Relaxed structures from a DFT study of the Σ7 (312) twin boundary in B20 CoSi

They can include metastable forms and reference structures, such as a clean host or a free molecule. Learned potentials proposed many of the starting structures, and made any amorphous part.

One form of the boundary (88 Co and 88 Si atoms, net moment 5.9 μB), relaxed in r2SCAN:
176
Lattice="7.1564 6.6942 0 -3.5782 6.6942 0 0 0 26.1022" pbc="T T T"
Si -0.651 3.943 0.133
Si -0.996 6.633 0.07
Co 6.032 8.379 0.208
Si 1.03 1.963 0.951
Co 4.39 10.374 1.015
Co 4.928 6.114 1.139
Co -3.143 6.352 1.087
Si 3.829 8.135 1.123
Si 0.805 10.44 1.219
Si 1.122 7.774 1.282
Co 0.643 5.507 1.378
Si 2.815 5.779 2.041
Co 2.222 3.436 2.203
Co -1.002 7.493 2.223
Co -0.478 3.232 2.347
Si -1.537 5.26 2.373
Si 6.2 7.647 2.382
Si 2.951 11.563 2.466
Co 2.463 9.332 2.569
Co 4.369 4.637 3.285
Co 3.998 7.327 3.308
Si 4.622 9.631 3.322
Co 1.271 7.033 3.435
Si 0.789 4.692 3.517
Si 0.295 9.097 3.556
Si 1.147 2.025 3.774
Co -2.891 6.434 3.822
Si 5.635 6.275 4.378
Si 2.815 5.818 4.624
Co 6.166 8.417 4.591
Co -1.304 4.447 4.694
Si -0.666 6.704 4.666
Si 2.599 8.524 4.705
Co 2.452 3.603 4.804
Co 3.105 10.89 4.767
Si 0.814 4.673 5.915
Co 1.03 9.624 5.917
Co 1.234 1.233 6.033
Si -2.834 5.616 6.038
Co 1.413 7.017 6.014
Co 4.103 7.194 5.991
Si 4.625 9.585 6.02
Si 4.927 5.035 6.177
Si 6.183 7.693 6.904
Co -0.786 5.925 6.964
Co -0.454 3.25 7.082
Si -0.266 8.164 7.09
Co 2.275 3.479 7.258
Si 2.746 5.775 7.328
Si 2.461 8.486 7.356
Co 2.95 10.731 7.418
Co 4.96 6.104 8.239
Co -3.101 6.351 8.207
Co 4.558 8.75 8.2
Si 0.776 10.427 8.202
Si -2.04 4.305 8.326
Si 0.983 1.968 8.372
Si 0.641 4.655 8.527
Co 1.101 6.925 8.592
Si -1.043 6.652 9.275
Co 2.781 4.925 9.423
Co -0.447 8.953 9.438
Si 3.342 7.169 9.528
Co 2.26 9.194 9.535
Si 2.794 11.556 9.574
Si 6.013 7.544 9.653
Co -0.663 3.104 9.755
Co 0.964 1.105 10.516
Si 4.342 9.509 10.474
Co -2.223 5.144 10.556
Si 1.529 3.34 10.696
Co 0.455 5.375 10.692
Si 0.98 7.713 10.762
Co 4.723 5.971 10.939
Si 0.653 10.399 10.858
Si 2.553 5.684 11.65
Co 2.78 10.679 11.703
Co 3.152 8.002 11.765
Si -0.813 3.887 11.931
Co 5.831 8.241 11.863
Si 3.332 12.916 11.857
Si -1.152 6.581 11.995
Co -0.662 8.836 12.107
Si 0.751 1.852 12.816
Co 1.35 4.176 12.927
Co 0.98 6.848 12.871
Co 4.049 4.428 13.043
Si 1.549 9.096 13.023
Si 4.574 6.756 13.121
Si 4.229 9.445 13.184
Co -2.454 5.009 13.259
Si 2.548 11.426 14.002
Co -0.812 3.015 14.067
Co 6.721 7.037 14.138
Si -0.251 5.254 14.174
Co -1.35 7.275 14.19
Si 2.773 2.948 14.271
Si 2.456 5.615 14.334
Co 2.936 7.881 14.429
Si 0.763 7.609 15.092
Co 4.58 5.895 15.275
Co 1.356 9.953 15.254
Si -2.622 5.742 15.433
Si 5.115 8.129 15.424
Co 4.056 10.156 15.398
Si 0.627 1.825 15.517
Co 1.115 4.057 15.62
Co -0.791 8.751 16.336
Si -1.044 3.757 16.374
Co -0.419 6.061 16.359
Co 2.307 6.356 16.486
Si 3.283 4.292 16.607
Si 2.789 8.696 16.568
Si 2.431 11.363 16.825
Co 6.469 6.955 16.874
Si -2.056 7.113 17.429
Co -2.588 4.972 17.643
Si 4.245 6.684 17.717
Si 0.763 7.57 17.675
Co 4.882 8.941 17.745
Co 0.473 2.499 17.818
Si 0.979 4.864 17.756
Co 1.126 9.785 17.855
Co 2.548 3.765 18.968
Co -0.525 6.194 19.042
Si 2.764 8.716 18.966
Si -1.047 3.803 19.071
Co 2.165 6.371 19.065
Si 6.413 7.772 19.089
Co 2.344 12.156 19.084
Si -1.348 8.353 19.228
Si -2.605 5.695 19.955
Co 4.364 7.464 20.015
Si 3.844 5.224 20.141
Co 4.032 10.139 20.133
Co 1.303 9.909 20.309
Si 1.117 4.903 20.407
Si 0.832 7.613 20.379
Co 0.628 2.657 20.469
Si 2.802 2.961 21.253
Co -0.98 4.638 21.251
Co 6.679 7.038 21.258
Co -1.381 7.285 21.29
Si 5.618 9.083 21.377
Si 2.596 11.421 21.423
Co 2.477 6.464 21.643
Si 2.937 8.733 21.579
Si 4.622 6.736 22.326
Co 4.025 4.436 22.49
Co 0.797 8.464 22.474
Si 0.784 1.832 22.625
Co 1.319 4.195 22.586
Si 0.236 6.219 22.58
Si -2.435 5.844 22.705
Co 4.242 10.284 22.807
Si -0.764 3.879 23.525
Co 5.801 8.244 23.607
Co 2.614 12.284 23.568
Co 3.124 8.014 23.743
Si 2.049 10.049 23.747
Si 2.598 5.675 23.814
Si 2.925 2.99 23.909
Co -1.145 7.417 23.99
Si 1.025 7.704 24.701
Co 0.798 2.71 24.754
Co 0.426 5.386 24.816
Si 0.246 0.472 24.908
Co -2.253 5.148 24.914
Si 4.73 6.807 25.046
Si 4.392 9.501 24.982
Co 4.24 4.552 25.159
Co 2.598 6.54 25.922
Si 2.827 11.536 25.867
Co 2.228 9.213 25.978
Si 2.029 4.293 26.074
Co -0.47 8.96 26.094

One form of the boundary (86 Co and 86 Si atoms, net moment 13 μB), relaxed in r2SCAN:
172
Lattice="7.1564 6.6942 0 -3.5782 6.6942 0 0 0 25.9066" pbc="T T T"
Co -0.443 8.926 0.005
Si -0.629 3.889 0.132
Si -0.963 6.586 0.059
Co 6.057 8.312 0.266
Si 1.043 1.918 0.963
Co 4.417 10.334 1.016
Co -3.112 6.315 1.107
Si 3.857 8.091 1.137
Co 4.949 6.07 1.202
Si 0.839 10.409 1.247
Si 1.163 7.729 1.268
Co 0.677 5.462 1.371
Si 2.852 5.72 2.059
Co 2.269 3.397 2.204
Co -0.972 7.444 2.187
Co -0.459 3.168 2.347
Si -1.506 5.202 2.36
Si 2.978 11.596 2.539
Si 6.2 7.555 2.589
Co 2.492 9.313 2.577
Co 4.019 7.271 3.315
Si 4.696 9.509 3.298
Co 4.435 4.575 3.397
Co 1.301 7.011 3.404
Si 0.788 4.652 3.491
Si 0.29 9.051 3.558
Si 1.054 1.981 3.735
Co -2.808 6.428 3.75
Si 2.839 5.802 4.645
Si -0.664 6.679 4.634
Co -1.32 4.409 4.66
Si 2.637 8.515 4.682
Co 3.175 10.848 4.672
Co 2.371 3.572 4.766
Si 5.122 5.295 5.74
Co 1.039 9.767 5.791
Si 0.764 4.677 5.868
Si -2.899 5.692 5.938
Co 1.187 1.245 5.972
Co 1.382 7.054 5.956
Co 4.042 7.254 6.01
Si 4.617 9.594 5.98
Si 6.153 7.692 6.747
Co -0.809 5.935 6.906
Co -0.494 3.258 7.031
Si -0.294 8.22 6.971
Co 2.238 3.517 7.176
Si 2.737 5.805 7.256
Si 2.4 8.562 7.278
Co 2.893 10.833 7.309
Si 0.74 10.515 8.037
Co 4.954 6.161 8.135
Co 4.52 8.776 8.126
Si -2.072 4.345 8.248
Co -3.129 6.374 8.155
Si 0.957 1.988 8.285
Si 0.612 4.698 8.451
Co 1.064 6.974 8.513
Si -1.071 6.693 9.198
Co 2.75 4.968 9.34
Co -0.466 9.011 9.341
Si 3.306 7.214 9.443
Co 2.224 9.25 9.438
Si 2.764 11.599 9.487
Si 5.998 7.576 9.563
Co -0.7 3.133 9.672
Co 0.946 1.146 10.439
Si 4.309 9.553 10.39
Co -2.247 5.181 10.49
Si 1.502 3.378 10.61
Co 0.424 5.414 10.612
Si 0.948 7.764 10.669
Co 4.694 6.014 10.847
Si 0.626 10.446 10.757
Si 2.523 5.724 11.559
Co 2.756 10.727 11.618
Co 3.12 8.048 11.674
Si -0.845 3.932 11.848
Co 5.808 8.28 11.775
Si 3.312 12.957 11.78
Si -1.184 6.622 11.925
Co -0.696 8.876 12.031
Si 0.724 1.893 12.746
Co 1.32 4.213 12.846
Co 0.949 6.894 12.776
Si 1.518 9.14 12.925
Co 4.022 4.463 12.959
Si 4.541 6.803 13.012
Si 4.207 9.499 13.085
Co -2.478 5.077 13.22
Si 2.535 11.47 13.917
Co -0.839 3.055 13.969
Si -0.279 5.297 14.09
Co 6.69 7.073 14.061
Si 2.74 2.98 14.201
Si 2.415 5.659 14.221
Co -1.371 7.319 14.156
Co 2.902 7.926 14.324
Si 0.726 7.669 15.012
Co 4.55 5.945 15.14
Co 1.31 9.991 15.157
Si 5.084 8.186 15.314
Co 4.037 10.22 15.3
Si 0.6 1.793 15.492
Co 1.086 4.075 15.531
Si -2.622 5.833 15.542
Si -1.118 3.879 16.252
Co -0.441 6.117 16.269
Co 2.277 6.377 16.357
Si 2.79 8.737 16.444
Co -0.857 8.814 16.35
Si 3.288 4.338 16.511
Co 6.386 6.961 16.703
Si 2.525 11.407 16.689
Co 0.403 2.541 17.626
Si 0.942 4.873 17.635
Si 4.242 6.709 17.587
Si 0.739 7.586 17.598
Co 4.898 8.979 17.613
Co 1.207 9.817 17.72
Co 2.54 3.622 18.745
Si -1.544 8.093 18.693
Si 2.815 8.711 18.821
Si -1.039 3.794 18.933
Co 2.196 6.334 18.909
Si 6.477 7.697 18.891
Co 2.392 12.144 18.925
Co -0.464 6.135 18.963
Si -2.575 5.697 19.701
Si 3.872 5.168 19.924
Co 4.387 7.453 19.859
Co 4.073 10.13 19.985
Co 1.34 9.871 20.13
Si 1.178 4.826 20.231
Si 0.841 7.583 20.209
Co 0.686 2.555 20.262
Si 2.839 2.873 20.991
Co -0.942 4.613 21.079
Co 6.707 7.014 21.109
Co -1.375 7.228 21.088
Si 5.651 9.044 21.201
Si 2.621 11.4 21.238
Si 2.966 8.691 21.404
Co 2.514 6.415 21.466
Si 4.649 6.695 22.151
Co 4.044 4.377 22.294
Co 0.828 8.42 22.293
Si 0.814 1.79 22.44
Co 1.354 4.138 22.391
Si 0.272 6.174 22.396
Si -2.42 5.812 22.516
Co 4.278 10.255 22.626
Si -0.731 3.836 23.343
Co 5.825 8.207 23.443
Co 2.632 12.242 23.392
Si 2.63 5.625 23.622
Co 3.154 7.974 23.565
Si 2.076 10.011 23.563
Si 2.952 2.943 23.711
Co -1.116 7.374 23.8
Si 1.056 7.664 24.512
Co 0.823 2.662 24.571
Co 0.458 5.34 24.628
Si 0.266 0.432 24.733
Co -2.23 5.109 24.728
Si 4.424 9.457 24.801
Si 4.763 6.767 24.879
Co 4.274 4.512 24.985
Co 2.629 6.494 25.729
Si 2.855 11.495 25.699
Co 2.258 9.176 25.799
Si 2.06 4.248 25.878

One form of the boundary (86 Co and 86 Si atoms, net moment 12.6 μB), relaxed in r2SCAN:
172
Lattice="7.1564 6.6942 0 -3.5782 6.6942 0 0 0 25.9681" pbc="T T T"
Si 2.02 4.237 0.007
Co -0.481 8.907 0.018
Si -1.002 6.573 0.103
Si -0.661 3.883 0.183
Co 6.024 8.314 0.272
Si 1.016 1.897 0.989
Co -3.152 6.28 1.119
Co 4.38 10.312 1.051
Co 4.907 6.054 1.191
Si 3.819 8.075 1.176
Si 0.797 10.39 1.243
Si 1.12 7.715 1.32
Co 0.638 5.451 1.42
Si 2.808 5.732 2.097
Co 2.204 3.388 2.231
Co -1.01 7.434 2.236
Co -0.489 3.17 2.414
Si -1.547 5.206 2.413
Si 6.179 7.513 2.458
Si 2.928 11.53 2.526
Co 2.444 9.28 2.593
Co 4.346 4.56 3.328
Si 4.614 9.567 3.338
Co 4.014 7.251 3.394
Co 1.296 7.011 3.485
Si 0.251 9.042 3.519
Si 0.802 4.657 3.556
Si 1.117 1.968 3.784
Co -2.899 6.396 3.866
Co 6.108 8.3 4.593
Co -1.287 4.424 4.703
Si 2.873 5.732 4.712
Si 5.496 6.019 4.732
Si -0.666 6.711 4.668
Si 2.58 8.563 4.732
Co 3.175 10.822 4.701
Co 2.439 3.505 4.831
Si 0.829 4.69 5.935
Co 1.215 1.228 6.015
Si -2.887 5.59 6.043
Co 1.441 7.083 6.037
Co 4.084 7.273 6.001
Si 4.597 9.604 6.013
Co -0.772 5.974 6.949
Si 6.17 7.673 6.89
Si -0.244 8.296 6.87
Co -0.471 3.261 7.079
Si 2.862 5.775 7.247
Co 2.266 3.51 7.278
Si 2.428 8.613 7.287
Co 2.959 10.79 7.428
Si 0.785 10.562 8.007
Co 4.984 6.179 8.216
Co -3.089 6.381 8.194
Co 4.539 8.79 8.175
Si -2.032 4.346 8.318
Si 0.983 2 8.351
Si 0.629 4.707 8.496
Co 1.091 6.997 8.571
Si -1.037 6.717 9.237
Co 2.759 4.984 9.372
Co -0.383 9.055 9.386
Si 3.348 7.218 9.494
Co 2.27 9.233 9.483
Si 2.801 11.613 9.546
Si 6.026 7.591 9.641
Co -0.667 3.148 9.741
Co 0.986 1.167 10.49
Co -2.205 5.207 10.543
Si 4.349 9.564 10.457
Si 1.54 3.394 10.661
Co 0.472 5.434 10.656
Si 0.991 7.778 10.735
Si 0.671 10.468 10.811
Co 4.724 6.024 10.905
Si 2.561 5.747 11.625
Co 3.161 8.063 11.739
Co 2.794 10.736 11.67
Co 5.845 8.296 11.84
Si 3.345 12.971 11.835
Si -0.805 3.949 11.909
Si -1.139 6.641 11.973
Co -0.651 8.895 12.069
Si 0.765 1.915 12.793
Co 0.988 6.906 12.845
Co 1.358 4.235 12.894
Co 4.059 4.482 13.002
Si 1.558 9.152 12.991
Si 4.58 6.815 13.087
Si 4.239 9.506 13.167
Co -2.446 5.074 13.256
Co -0.802 3.077 14.035
Si 2.562 11.492 13.973
Co 6.73 7.109 14.103
Si 2.782 2.998 14.227
Si -0.241 5.313 14.16
Co -1.329 7.334 14.175
Si 2.458 5.673 14.304
Co 2.94 7.938 14.404
Si 0.77 7.656 15.081
Co 4.588 5.954 15.22
Co 1.374 10.001 15.215
Si -2.601 5.875 15.442
Si 5.126 8.182 15.397
Co 4.068 10.219 15.398
Si 0.65 1.858 15.51
Co 1.135 4.109 15.577
Si -1.036 3.821 16.322
Co -0.768 8.828 16.312
Co -0.436 6.137 16.378
Si 3.328 4.347 16.503
Co 2.283 6.378 16.47
Si 2.776 8.732 16.54
Co 6.477 6.993 16.85
Si 2.461 11.42 16.768
Co -2.53 5.088 17.577
Co 0.403 2.567 17.685
Si 0.998 4.825 17.716
Si 4.245 6.678 17.652
Si -1.918 7.369 17.716
Si 0.706 7.657 17.696
Co 4.865 8.964 17.687
Co 1.139 9.884 17.815
Si 2.749 8.699 18.919
Si -1.018 3.784 18.997
Co -0.506 6.115 18.985
Co 2.137 6.306 19.021
Si 6.466 7.799 19.027
Co 2.363 12.16 18.999
Si 3.822 5.092 19.854
Si -2.592 5.716 19.874
Co 4.35 7.415 19.933
Co 4.049 10.128 20.063
Si 0.716 7.613 20.231
Si 1.15 4.775 20.271
Co 1.312 9.878 20.262
Co 0.619 2.598 20.412
Si 2.794 2.826 20.991
Co -0.961 4.598 21.159
Co 6.667 7.007 21.178
Co -1.406 7.21 21.2
Si 5.61 9.042 21.302
Si 2.596 11.389 21.335
Si 2.949 8.681 21.481
Co 2.487 6.391 21.555
Si 4.615 6.671 22.221
Co 3.961 4.333 22.37
Co 0.82 8.404 22.356
Si 0.777 1.775 22.53
Co 1.308 4.156 22.467
Si 0.23 6.17 22.478
Si -2.448 5.798 22.625
Co 4.245 10.241 22.725
Si -0.77 3.824 23.441
Co 5.783 8.181 23.527
Co 2.592 12.222 23.474
Co 3.106 7.954 23.64
Si 2.038 9.994 23.646
Si 2.587 5.61 23.719
Si 2.907 2.921 23.795
Co -1.146 7.364 23.889
Si 1.017 7.641 24.609
Co 0.784 2.652 24.654
Co 0.417 5.325 24.723
Si 0.233 0.417 24.819
Co -2.267 5.093 24.824
Si 4.383 9.439 24.893
Si 4.717 6.748 24.957
Co 4.23 4.494 25.053
Co 2.59 6.482 25.829
Si 2.813 11.474 25.777
Co 2.22 9.153 25.878

The cleaved cell (88 Co and 88 Si atoms, net moment 3.9 μB), relaxed in r2SCAN:
176
Lattice="7.1564 6.6942 0 -3.5782 6.6942 0 0 0 39.1022" pbc="T T F"
Si 2.657 8.547 6.5
Co 3.166 10.767 6.626
Si 0.819 4.758 7.591
Si 5.093 5.263 7.578
Co 1.039 9.73 7.625
Si -2.879 5.668 7.731
Co 1.41 7 7.674
Si 4.699 9.577 7.653
Co 4.029 7.265 7.812
Co 1.096 1.198 8.057
Si 6.118 7.616 8.501
Co -0.82 5.927 8.707
Si -0.269 8.135 8.667
Co -0.428 3.217 8.751
Si 2.796 5.657 8.77
Co 2.207 3.441 8.913
Si 2.419 8.481 9.027
Co 2.888 10.759 9.181
Si 0.732 10.459 9.771
Co 4.555 8.772 9.882
Si -2.029 4.316 9.964
Co 4.974 6.117 9.957
Co -3.12 6.301 10.019
Si 0.964 1.98 10.128
Si 0.614 4.686 10.168
Co 1.093 6.943 10.315
Co 2.768 4.951 11.013
Si -1.047 6.648 10.954
Co -0.41 9 11.113
Si 3.321 7.166 11.194
Co 2.263 9.177 11.203
Si 6.032 7.546 11.347
Si 2.786 11.539 11.297
Co -0.689 3.106 11.434
Co 0.986 1.106 12.232
Si 4.336 9.517 12.174
Co -2.213 5.149 12.278
Si 1.533 3.34 12.378
Co 0.48 5.359 12.36
Si 0.979 7.719 12.455
Si 0.654 10.403 12.535
Co 4.692 5.959 12.602
Si 2.547 5.696 13.338
Co 2.771 10.675 13.407
Co 3.147 8.007 13.452
Co 5.83 8.234 13.547
Si -0.811 3.885 13.619
Si 3.33 12.913 13.554
Si -1.144 6.581 13.692
Co -0.661 8.842 13.793
Si 0.752 1.854 14.509
Co 1.349 4.183 14.609
Co 0.975 6.85 14.561
Co 4.045 4.436 14.718
Si 1.543 9.098 14.714
Si 4.569 6.759 14.81
Si 4.228 9.443 14.879
Co -2.454 5.006 14.955
Si 2.543 11.43 15.697
Co -0.812 3.016 15.754
Co 6.717 7.039 15.827
Si -0.253 5.255 15.866
Co -1.351 7.277 15.884
Si 2.771 2.952 15.957
Si 2.455 5.617 16.025
Co 2.932 7.884 16.117
Si 0.761 7.613 16.784
Co 1.351 9.953 16.941
Co 4.579 5.9 16.965
Si -2.624 5.744 17.124
Si 5.111 8.129 17.116
Co 4.053 10.158 17.089
Si 0.625 1.827 17.207
Co 1.114 4.06 17.307
Co -0.421 6.063 18.049
Co -0.793 8.755 18.025
Si -1.046 3.758 18.064
Co 2.305 6.359 18.176
Si 3.283 4.296 18.295
Si 2.785 8.699 18.258
Si 2.425 11.366 18.513
Co 6.468 6.956 18.565
Si -2.057 7.116 19.118
Co -2.592 4.974 19.33
Si 0.978 4.865 19.445
Si 4.242 6.686 19.406
Si 0.76 7.572 19.366
Co 4.881 8.943 19.433
Co 0.47 2.5 19.508
Co 1.124 9.787 19.545
Co 2.546 3.765 20.657
Co -0.527 6.195 20.732
Si 2.762 8.717 20.657
Si -1.05 3.804 20.76
Co 2.163 6.371 20.754
Si 6.408 7.774 20.78
Co 2.341 12.159 20.77
Si -1.353 8.354 20.919
Si -2.609 5.696 21.642
Co 4.36 7.465 21.707
Si 3.843 5.226 21.829
Co 4.03 10.141 21.824
Co 1.3 9.911 21.999
Si 1.115 4.903 22.096
Si 0.83 7.615 22.067
Co 0.625 2.659 22.159
Si 2.8 2.963 22.943
Co -0.983 4.638 22.939
Co 6.676 7.038 22.948
Co -1.384 7.285 22.979
Si 5.614 9.082 23.065
Si 2.593 11.423 23.111
Co 2.473 6.464 23.334
Si 2.935 8.733 23.267
Si 4.618 6.735 24.014
Co 4.022 4.437 24.183
Co 0.795 8.464 24.162
Si 0.781 1.833 24.311
Co 1.316 4.196 24.279
Si 0.236 6.219 24.263
Si -2.441 5.842 24.389
Co 4.239 10.284 24.497
Si -0.766 3.877 25.21
Co 5.797 8.242 25.296
Co 2.61 12.282 25.257
Co 3.119 8.011 25.434
Si 2.046 10.052 25.435
Si 2.596 5.676 25.507
Si 2.924 2.992 25.599
Co -1.144 7.419 25.673
Co 0.794 2.707 26.442
Si 1.024 7.706 26.39
Co 0.425 5.381 26.511
Si 0.243 0.468 26.584
Co -2.256 5.144 26.603
Si 4.721 6.804 26.735
Si 4.388 9.496 26.671
Co 4.242 4.554 26.861
Co 2.589 6.541 27.623
Si 2.82 11.534 27.575
Co 2.228 9.221 27.653
Si 2.03 4.305 27.774
Si -0.99 6.626 27.825
Co -0.473 8.985 27.793
Si -0.654 3.931 27.921
Co 6.029 8.356 27.993
Si 1.023 1.98 28.746
Co 4.376 10.363 28.801
Co -3.153 6.341 28.875
Co 4.911 6.149 28.958
Si 3.811 8.144 28.95
Si 0.828 10.444 29.041
Si 1.159 7.798 29.084
Co 0.664 5.506 29.225
Si 2.822 5.793 29.882
Co -0.959 7.485 29.912
Co 2.224 3.46 30.014
Co -0.446 3.262 30.102
Si -1.568 5.232 30.122
Si 6.198 7.634 30.164
Co 2.466 9.343 30.351
Si 2.987 11.561 30.431
Co 4.397 4.684 31.099
Co 1.348 7.105 31.228
Co 3.985 7.302 31.179
Si 4.519 9.604 31.243
Si 0.808 4.736 31.472
Co -2.882 6.502 31.508
Si 0.356 9.129 31.457
Si 1.235 2.036 31.613
Co -0.95 1.779 32.194
Co -1.28 4.409 32.249
Si -0.668 6.632 32.175
Si 5.709 6.222 32.299
Si 2.83 5.834 32.506
Co 2.453 3.664 32.603

The cleaved cell (88 Co and 88 Si atoms, net moment 11.7 μB), relaxed in r2SCAN:
176
Lattice="7.1564 6.6942 0 -3.5782 6.6942 0 0 0 39.1022" pbc="T T F"
Si 2.626 8.584 6.52
Co 3.15 10.778 6.605
Si 2.282 2.791 6.767
Si 0.849 4.715 7.441
Si 5.068 5.247 7.587
Si 4.712 9.584 7.628
Co 0.928 9.727 7.575
Si -2.844 5.665 7.695
Co 1.404 6.974 7.65
Co 4.013 7.267 7.779
Co 1.148 1.19 8.001
Si 6.136 7.6 8.467
Co -0.409 3.205 8.734
Co -0.802 5.885 8.692
Si -0.251 8.087 8.731
Si 2.762 5.691 8.836
Co 2.244 3.428 8.947
Si 2.399 8.486 9.011
Co 2.887 10.741 9.153
Co 4.565 8.754 9.85
Si 0.748 10.449 9.781
Si -2.024 4.297 9.939
Co 4.986 6.106 9.911
Co -3.108 6.291 9.986
Si 0.969 1.942 10.105
Si 0.634 4.669 10.145
Co 1.113 6.916 10.279
Si -1.035 6.626 10.94
Co 2.778 4.923 11.039
Co -0.418 8.96 11.109
Si 3.335 7.138 11.172
Co 2.278 9.161 11.193
Si 6.033 7.519 11.325
Si 2.789 11.532 11.27
Co -0.69 3.083 11.408
Co 0.985 1.087 12.217
Si 4.339 9.502 12.15
Si 1.542 3.329 12.349
Co -2.215 5.13 12.253
Co 0.465 5.343 12.349
Si 0.983 7.696 12.429
Si 0.654 10.394 12.511
Co 4.714 5.953 12.602
Si 2.552 5.67 13.305
Co 3.15 7.992 13.43
Co 2.775 10.658 13.386
Co 5.837 8.225 13.528
Si 3.333 12.897 13.532
Si -0.809 3.869 13.596
Si -1.14 6.563 13.668
Co -0.658 8.824 13.776
Si 0.756 1.84 14.486
Co 0.982 6.832 14.538
Co 1.354 4.165 14.591
Co 4.049 4.413 14.708
Si 1.547 9.079 14.689
Si 4.574 6.742 14.785
Co -2.45 4.991 14.935
Si 4.233 9.427 14.855
Co -0.808 3 15.735
Si 2.55 11.41 15.671
Si -0.248 5.239 15.843
Co 6.722 7.022 15.808
Si 2.774 2.935 15.937
Co -1.347 7.261 15.863
Si 2.456 5.6 16
Co 2.937 7.865 16.097
Si 0.764 7.595 16.76
Co 4.58 5.88 16.939
Co 1.357 9.939 16.924
Si -2.62 5.727 17.101
Si 5.117 8.114 17.092
Co 4.057 10.141 17.068
Si 0.628 1.81 17.185
Co 1.116 4.042 17.289
Si -1.042 3.741 18.041
Co -0.418 6.047 18.029
Co -0.79 8.739 18.007
Co 2.311 6.344 18.153
Si 2.792 8.681 18.237
Si 3.284 4.278 18.275
Co 6.469 6.938 18.543
Si 2.434 11.347 18.494
Si -2.056 7.099 19.098
Co -2.587 4.957 19.308
Si 0.765 7.557 19.342
Si 0.98 4.851 19.424
Si 4.246 6.668 19.395
Co 4.887 8.928 19.41
Co 0.473 2.483 19.49
Co 1.129 9.771 19.525
Co 2.553 3.752 20.633
Si 2.771 8.705 20.635
Si -1.045 3.791 20.738
Co -0.525 6.183 20.71
Co 2.166 6.357 20.73
Co 2.346 12.145 20.74
Si 6.41 7.754 20.763
Si -1.35 8.342 20.896
Si -2.608 5.688 21.619
Co 4.362 7.465 21.692
Si 3.853 5.22 21.799
Co 4.036 10.134 21.801
Si 0.837 7.603 22.043
Co 1.305 9.9 21.974
Co 0.629 2.649 22.138
Si 1.121 4.892 22.073
Si 2.807 2.952 22.917
Co -0.978 4.626 22.915
Co 6.69 7.023 22.938
Co -1.369 7.276 22.956
Si 5.618 9.067 23.041
Si 2.598 11.413 23.084
Si 2.942 8.722 23.242
Co 2.48 6.453 23.311
Si 4.626 6.728 23.988
Co 0.804 8.454 24.14
Co 4.03 4.427 24.157
Si 0.242 6.208 24.239
Si 0.786 1.819 24.287
Co 1.322 4.183 24.252
Si -2.436 5.834 24.362
Co 4.245 10.274 24.474
Si -0.761 3.865 25.182
Co 2.612 12.268 25.234
Co 5.798 8.232 25.286
Co 3.125 8.005 25.414
Si 2.052 10.039 25.413
Si 2.604 5.667 25.479
Si 2.928 2.98 25.568
Co -1.136 7.409 25.654
Co 0.797 2.692 26.412
Si 1.033 7.696 26.367
Co 0.431 5.374 26.474
Si 0.249 0.455 26.561
Co -2.256 5.132 26.574
Si 4.393 9.492 26.647
Si 4.727 6.786 26.711
Co 4.249 4.536 26.833
Co 2.599 6.53 27.594
Si 2.83 11.515 27.554
Si 2.029 4.29 27.735
Co 2.24 9.211 27.669
Si -0.992 6.61 27.818
Co -0.468 8.97 27.763
Si -0.652 3.935 27.88
Co 6.04 8.354 27.991
Si 1.035 1.953 28.713
Co -3.154 6.308 28.845
Co 4.404 10.322 28.793
Co 4.921 6.115 28.935
Si 3.822 8.11 28.919
Si 0.814 10.426 29.015
Si 1.135 7.767 29.051
Co 0.667 5.497 29.173
Si 2.829 5.755 29.84
Co -0.966 7.495 29.923
Co -0.453 3.262 30.049
Co 2.197 3.454 29.971
Si 6.204 7.587 30.147
Si -1.519 5.288 30.16
Co 2.453 9.279 30.404
Si 2.997 11.528 30.446
Co 4.386 4.628 31.071
Co 3.966 7.293 31.143
Si 4.585 9.566 31.132
Co 1.401 7.061 31.187
Si 0.791 4.75 31.396
Si 0.264 9.062 31.394
Co -2.927 6.443 31.49
Si 1.275 1.953 31.571
Co -0.921 1.769 32.155
Co -1.322 4.397 32.256
Si 5.691 6.213 32.306
Si 2.839 5.786 32.465
Co 2.413 3.623 32.583
